Relaxed crystal structures

Mg4Te3S (Pmm2), relaxed in r2SCAN:
{"group": "Pmm2", "cell": {"a": 4.429, "b": 8.917, "c": 6.201}, "sites": [["Mg", "1a", 0, 0, 0], ["Mg", "1b", 0, 0.5, 0.0612], ["Mg", "2h", 0.5, 0.2736, 0.4967], ["Te", "1c", 0.5, 0, 0.2694], ["Te", "2g", 0, 0.2642, 0.766], ["S", "1d", 0.5, 0.5, 0.2635]]}
